Relaxed structures from a DFT study of Cu(C2H4) adsorbed on Al-terminated θ-CuAl2(001)

They can include metastable forms and reference structures, such as a clean host or a free molecule. Learned potentials proposed many of the starting structures, and made any amorphous part.

A slab (Al64C2Cu25H4), relaxed in rev-vdW-DF2 with the first 48 atoms held:
95
Lattice="12.0884 0 0 0 12.0884 0 0 0 22.5" pbc="T T F"
Al 3.979 0.957 6
Al 10.023 0.957 6
Al 0.957 2.065 6
Al 7.001 2.065 6
Al 5.088 3.979 6
Al 11.132 3.979 6
Al 2.065 5.088 6
Al 8.11 5.088 6
Al 3.979 7.001 6
Al 10.023 7.001 6
Al 0.957 8.11 6
Al 7.001 8.11 6
Al 5.088 10.023 6
Al 11.132 10.023 6
Al 2.065 11.132 6
Al 8.11 11.132 6
Cu 0 0 7.218
Cu 6.044 0 7.218
Cu 3.022 3.022 7.218
Cu 9.066 3.022 7.218
Cu 0 6.044 7.218
Cu 6.044 6.044 7.218
Cu 3.022 9.066 7.218
Cu 9.066 9.066 7.218
Al 2.065 0.957 8.435
Al 8.11 0.957 8.435
Al 5.088 2.065 8.435
Al 11.132 2.065 8.435
Al 0.957 3.979 8.435
Al 7.001 3.979 8.435
Al 3.979 5.088 8.435
Al 10.023 5.088 8.435
Al 2.065 7.001 8.435
Al 8.11 7.001 8.435
Al 5.088 8.11 8.435
Al 11.132 8.11 8.435
Al 0.957 10.023 8.435
Al 7.001 10.023 8.435
Al 3.979 11.132 8.435
Al 10.023 11.132 8.435
Cu 0 0 9.653
Cu 6.044 0 9.653
Cu 3.022 3.022 9.653
Cu 9.066 3.022 9.653
Cu 0 6.044 9.653
Cu 6.044 6.044 9.653
Cu 3.022 9.066 9.653
Cu 9.066 9.066 9.653
Al 10.043 0.982 10.829
Al 6.994 2.082 10.796
Al 5.079 3.962 10.838
Al 2.057 5.079 10.806
Al 8.105 5.099 10.823
Al 3.964 6.957 10.799
Al 10.006 7.003 10.816
Al 0.952 8.11 10.826
Al 6.988 8.118 10.812
Al 5.107 10.009 10.801
Al 11.154 10.014 10.81
Al 2.093 11.147 10.812
Al 8.144 11.177 10.824
Al 4.006 0.967 10.862
Al 0.926 2.077 10.86
Al 11.158 3.965 10.877
Cu 2.973 3.025 12.016
Cu 0.041 0.011 12.128
Cu 6.066 0.031 12.141
Cu 9.081 3.06 12.126
Cu 6.018 6.011 12.142
Cu 3.034 9.05 12.114
Cu 9.064 9.105 12.118
Cu 0.003 6.046 12.156
Al 2.183 0.829 13.136
Al 8.153 0.975 13.117
Al 6.916 3.858 13.061
Al 9.909 5.235 13.063
Al 2.223 6.945 13.05
Al 8.06 7.065 13.147
Al 5.117 8.113 13.107
Al 11.146 8.168 13.111
Al 0.944 9.986 13.106
Al 6.955 9.989 13.085
Al 4.05 11.068 13.134
Al 10.014 11.194 13.095
Al 11.104 2.02 13.183
Al 4.11 4.94 13.349
Al 5.026 1.976 13.373
Al 1.302 4.375 13.397
Cu 3.009 2.864 14.414
C 11.662 2.663 15.023
C 0.85 3.528 15.206
H 10.787 3.229 15.388
H 11.717 1.749 15.642
H 1.608 2.933 15.787
H 0.675 4.391 15.871

A slab (Al64C2Cu25H4), relaxed in rev-vdW-DF2 with the first 48 atoms held:
95
Lattice="12.0884 0 0 0 12.0884 0 0 0 22.5" pbc="T T F"
Al 3.979 0.957 6
Al 10.023 0.957 6
Al 0.957 2.065 6
Al 7.001 2.065 6
Al 5.088 3.979 6
Al 11.132 3.979 6
Al 2.065 5.088 6
Al 8.11 5.088 6
Al 3.979 7.001 6
Al 10.023 7.001 6
Al 0.957 8.11 6
Al 7.001 8.11 6
Al 5.088 10.023 6
Al 11.132 10.023 6
Al 2.065 11.132 6
Al 8.11 11.132 6
Cu 0 0 7.218
Cu 6.044 0 7.218
Cu 3.022 3.022 7.218
Cu 9.066 3.022 7.218
Cu 0 6.044 7.218
Cu 6.044 6.044 7.218
Cu 3.022 9.066 7.218
Cu 9.066 9.066 7.218
Al 2.065 0.957 8.435
Al 8.11 0.957 8.435
Al 5.088 2.065 8.435
Al 11.132 2.065 8.435
Al 0.957 3.979 8.435
Al 7.001 3.979 8.435
Al 3.979 5.088 8.435
Al 10.023 5.088 8.435
Al 2.065 7.001 8.435
Al 8.11 7.001 8.435
Al 5.088 8.11 8.435
Al 11.132 8.11 8.435
Al 0.957 10.023 8.435
Al 7.001 10.023 8.435
Al 3.979 11.132 8.435
Al 10.023 11.132 8.435
Cu 0 0 9.653
Cu 6.044 0 9.653
Cu 3.022 3.022 9.653
Cu 9.066 3.022 9.653
Cu 0 6.044 9.653
Cu 6.044 6.044 9.653
Cu 3.022 9.066 9.653
Cu 9.066 9.066 9.653
Al 3.952 0.948 10.811
Al 10.011 0.957 10.817
Al 0.943 2.073 10.817
Al 7.006 2.082 10.821
Al 5.093 3.96 10.816
Al 11.136 3.962 10.824
Al 2.078 5.095 10.822
Al 8.12 5.099 10.815
Al 3.968 6.989 10.815
Al 10.01 6.994 10.822
Al 0.953 8.126 10.824
Al 6.995 8.128 10.815
Al 5.082 10.006 10.821
Al 11.146 10.015 10.817
Al 2.078 11.131 10.816
Al 8.136 11.14 10.811
Cu 6.044 0 12.022
Cu 0 0 12.108
Cu 3.015 3.009 12.129
Cu 9.049 3.013 12.141
Cu 0 6.044 12.131
Cu 6.044 6.044 12.112
Cu 3.039 9.075 12.14
Cu 9.074 9.079 12.129
Al 2.103 0.887 13.08
Al 11.127 2.061 13.129
Al 0.899 3.917 13.091
Al 6.954 3.957 13.093
Al 3.969 5.09 13.116
Al 9.968 5.134 13.093
Al 2.12 6.954 13.093
Al 8.119 6.998 13.116
Al 5.133 8.129 13.094
Al 11.19 8.171 13.091
Al 0.962 10.027 13.128
Al 9.986 11.201 13.08
Al 8.095 0.97 13.241
Al 5.087 2.088 13.161
Al 7.001 9.998 13.158
Al 3.994 11.118 13.241
Cu 6.045 12.086 14.375
C 6.673 0.304 16.331
C 5.427 11.765 16.332
H 4.513 0.251 16.484
H 6.755 1.381 16.483
H 5.346 10.686 16.475
H 7.588 11.815 16.474

A slab (Al64C2Cu25H4), relaxed in rev-vdW-DF2 with the first 48 atoms held:
95
Lattice="12.0884 0 0 0 12.0884 0 0 0 22.5" pbc="T T F"
Al 3.979 0.957 6
Al 10.023 0.957 6
Al 0.957 2.065 6
Al 7.001 2.065 6
Al 5.088 3.979 6
Al 11.132 3.979 6
Al 2.065 5.088 6
Al 8.11 5.088 6
Al 3.979 7.001 6
Al 10.023 7.001 6
Al 0.957 8.11 6
Al 7.001 8.11 6
Al 5.088 10.023 6
Al 11.132 10.023 6
Al 2.065 11.132 6
Al 8.11 11.132 6
Cu 0 0 7.218
Cu 6.044 0 7.218
Cu 3.022 3.022 7.218
Cu 9.066 3.022 7.218
Cu 0 6.044 7.218
Cu 6.044 6.044 7.218
Cu 3.022 9.066 7.218
Cu 9.066 9.066 7.218
Al 2.065 0.957 8.435
Al 8.11 0.957 8.435
Al 5.088 2.065 8.435
Al 11.132 2.065 8.435
Al 0.957 3.979 8.435
Al 7.001 3.979 8.435
Al 3.979 5.088 8.435
Al 10.023 5.088 8.435
Al 2.065 7.001 8.435
Al 8.11 7.001 8.435
Al 5.088 8.11 8.435
Al 11.132 8.11 8.435
Al 0.957 10.023 8.435
Al 7.001 10.023 8.435
Al 3.979 11.132 8.435
Al 10.023 11.132 8.435
Cu 0 0 9.653
Cu 6.044 0 9.653
Cu 3.022 3.022 9.653
Cu 9.066 3.022 9.653
Cu 0 6.044 9.653
Cu 6.044 6.044 9.653
Cu 3.022 9.066 9.653
Cu 9.066 9.066 9.653
Al 6.987 2.081 10.474
Al 10.009 0.954 10.828
Al 0.916 2.108 10.785
Al 11.093 3.979 10.819
Al 2.052 5.12 10.819
Al 3.948 7.014 10.824
Al 9.947 6.954 10.812
Al 0.924 8.142 10.804
Al 6.958 8.149 10.79
Al 11.13 10.026 10.817
Al 5.088 10.065 10.825
Al 8.112 11.147 10.83
Al 2.11 11.207 10.813
Al 4.025 1.043 10.891
Al 5.092 3.972 10.901
Al 8.021 5.04 10.893
Cu 0 0.02 12.113
Cu 2.997 3.074 12.142
Cu 12.03 6.062 12.12
Cu 3.001 9.123 12.121
Cu 9.049 9.068 12.111
Cu 6.016 0.111 12.21
Cu 8.958 3.048 12.193
Cu 5.989 6.063 12.162
Cu 6.487 2.577 12.622
Al 8.251 0.818 13.096
Al 1.982 1.01 13.117
Al 11.11 2.094 13.124
Al 0.867 3.979 13.107
Al 9.978 5.137 13.116
Al 3.802 5.262 13.064
Al 8.062 7.088 13.121
Al 5.09 8.21 13.107
Al 11.141 8.158 13.093
Al 0.906 10.014 13.093
Al 6.979 10.045 13.127
Al 3.924 11.174 13.125
Al 1.965 7.097 13.155
Al 10.085 11.07 13.182
Al 4.507 1.748 13.766
Al 7.311 4.572 13.765
C 5.155 2.882 15.353
C 6.548 3.581 15.394
H 4.359 3.654 15.376
H 7.333 2.834 15.612
H 6.564 4.291 16.243
H 5.02 2.293 16.28

A slab (Al64C2Cu25H4), relaxed in rev-vdW-DF2 with the first 48 atoms held:
95
Lattice="12.0884 0 0 0 12.0884 0 0 0 22.5" pbc="T T F"
Al 3.979 0.957 6
Al 10.023 0.957 6
Al 0.957 2.065 6
Al 7.001 2.065 6
Al 5.088 3.979 6
Al 11.132 3.979 6
Al 2.065 5.088 6
Al 8.11 5.088 6
Al 3.979 7.001 6
Al 10.023 7.001 6
Al 0.957 8.11 6
Al 7.001 8.11 6
Al 5.088 10.023 6
Al 11.132 10.023 6
Al 2.065 11.132 6
Al 8.11 11.132 6
Cu 0 0 7.218
Cu 6.044 0 7.218
Cu 3.022 3.022 7.218
Cu 9.066 3.022 7.218
Cu 0 6.044 7.218
Cu 6.044 6.044 7.218
Cu 3.022 9.066 7.218
Cu 9.066 9.066 7.218
Al 2.065 0.957 8.435
Al 8.11 0.957 8.435
Al 5.088 2.065 8.435
Al 11.132 2.065 8.435
Al 0.957 3.979 8.435
Al 7.001 3.979 8.435
Al 3.979 5.088 8.435
Al 10.023 5.088 8.435
Al 2.065 7.001 8.435
Al 8.11 7.001 8.435
Al 5.088 8.11 8.435
Al 11.132 8.11 8.435
Al 0.957 10.023 8.435
Al 7.001 10.023 8.435
Al 3.979 11.132 8.435
Al 10.023 11.132 8.435
Cu 0 0 9.653
Cu 6.044 0 9.653
Cu 3.022 3.022 9.653
Cu 9.066 3.022 9.653
Cu 0 6.044 9.653
Cu 6.044 6.044 9.653
Cu 3.022 9.066 9.653
Cu 9.066 9.066 9.653
Al 3.97 0.93 10.811
Al 10.011 0.946 10.815
Al 0.94 2.06 10.821
Al 6.983 2.071 10.815
Al 5.105 3.984 10.82
Al 11.15 3.973 10.816
Al 2.074 5.114 10.811
Al 8.122 5.098 10.815
Al 3.979 6.989 10.816
Al 10.016 6.988 10.822
Al 0.949 8.124 10.817
Al 6.984 8.114 10.824
Al 5.095 10.009 10.817
Al 11.148 10.019 10.824
Al 2.065 11.144 10.816
Al 8.117 11.145 10.822
Cu 3.023 3.023 12.022
Cu 0.009 0.017 12.141
Cu 9.067 3.022 12.112
Cu 6.036 6.027 12.14
Cu 0.013 6.051 12.129
Cu 3.022 9.067 12.109
Cu 9.066 9.066 12.131
Cu 6.031 12.081 12.129
Al 8.112 0.947 13.117
Al 11.153 2.112 13.093
Al 6.981 3.933 13.094
Al 10.021 5.097 13.116
Al 8.157 6.946 13.093
Al 2.134 6.965 13.081
Al 5.083 8.104 13.129
Al 11.193 8.167 13.091
Al 0.961 10.028 13.128
Al 6.939 9.965 13.09
Al 3.908 11.17 13.08
Al 9.976 11.187 13.093
Al 2.051 0.974 13.243
Al 5.112 2.066 13.158
Al 0.934 3.979 13.161
Al 3.992 5.074 13.239
Cu 3.025 3.024 14.375
C 2.724 2.408 16.335
C 3.353 3.653 16.327
H 3.3 1.493 16.481
H 1.647 2.329 16.49
H 4.433 3.733 16.467
H 2.78 4.569 16.477

A slab (Al64C2Cu25H4), relaxed in rev-vdW-DF2 with the first 48 atoms held:
95
Lattice="12.0884 0 0 0 12.0884 0 0 0 22.5" pbc="T T F"
Al 3.979 0.957 6
Al 10.023 0.957 6
Al 0.957 2.065 6
Al 7.001 2.065 6
Al 5.088 3.979 6
Al 11.132 3.979 6
Al 2.065 5.088 6
Al 8.11 5.088 6
Al 3.979 7.001 6
Al 10.023 7.001 6
Al 0.957 8.11 6
Al 7.001 8.11 6
Al 5.088 10.023 6
Al 11.132 10.023 6
Al 2.065 11.132 6
Al 8.11 11.132 6
Cu 0 0 7.218
Cu 6.044 0 7.218
Cu 3.022 3.022 7.218
Cu 9.066 3.022 7.218
Cu 0 6.044 7.218
Cu 6.044 6.044 7.218
Cu 3.022 9.066 7.218
Cu 9.066 9.066 7.218
Al 2.065 0.957 8.435
Al 8.11 0.957 8.435
Al 5.088 2.065 8.435
Al 11.132 2.065 8.435
Al 0.957 3.979 8.435
Al 7.001 3.979 8.435
Al 3.979 5.088 8.435
Al 10.023 5.088 8.435
Al 2.065 7.001 8.435
Al 8.11 7.001 8.435
Al 5.088 8.11 8.435
Al 11.132 8.11 8.435
Al 0.957 10.023 8.435
Al 7.001 10.023 8.435
Al 3.979 11.132 8.435
Al 10.023 11.132 8.435
Cu 0 0 9.653
Cu 6.044 0 9.653
Cu 3.022 3.022 9.653
Cu 9.066 3.022 9.653
Cu 0 6.044 9.653
Cu 6.044 6.044 9.653
Cu 3.022 9.066 9.653
Cu 9.066 9.066 9.653
Al 3.975 0.956 10.803
Al 10.011 0.975 10.826
Al 0.95 2.099 10.817
Al 6.965 2.105 10.787
Al 11.133 3.995 10.83
Al 2.08 5.089 10.779
Al 3.978 6.959 10.786
Al 10.007 6.994 10.83
Al 6.998 8.112 10.789
Al 5.097 10 10.808
Al 11.165 10.017 10.814
Al 2.083 11.143 10.806
Al 8.13 11.168 10.805
Al 5.075 4.01 10.915
Al 8.106 5.091 10.875
Al 0.979 8.1 10.867
Cu 0.005 0.031 12.122
Cu 9.057 3.067 12.146
Cu 6.07 6.016 12.112
Cu 0.03 6.075 12.142
Cu 3.035 9.024 12.138
Cu 9.102 9.122 12.103
Cu 6.038 12.05 12.105
Cu 3.041 3.057 12.15
Al 2.32 6.737 13.043
Al 2.101 0.943 13.095
Al 8.074 0.987 13.119
Al 5.127 2.033 13.058
Al 11.19 2.147 13.096
Al 0.976 4.001 13.136
Al 10.037 5.205 13.127
Al 5.132 8.096 13.089
Al 11.194 8.2 13.102
Al 0.964 10.037 13.119
Al 6.981 9.994 13.087
Al 3.93 11.147 13.087
Al 9.971 11.247 13.083
Al 7.988 7.28 13.226
Al 6.962 3.886 13.309
Al 4.248 4.898 13.559
Cu 8.18 5.404 14.652
C 5.154 4.839 15.397
C 6.61 4.35 15.49
H 6.666 3.268 15.698
H 5.108 5.907 15.68
H 4.505 4.293 16.104
H 7.13 4.812 16.368
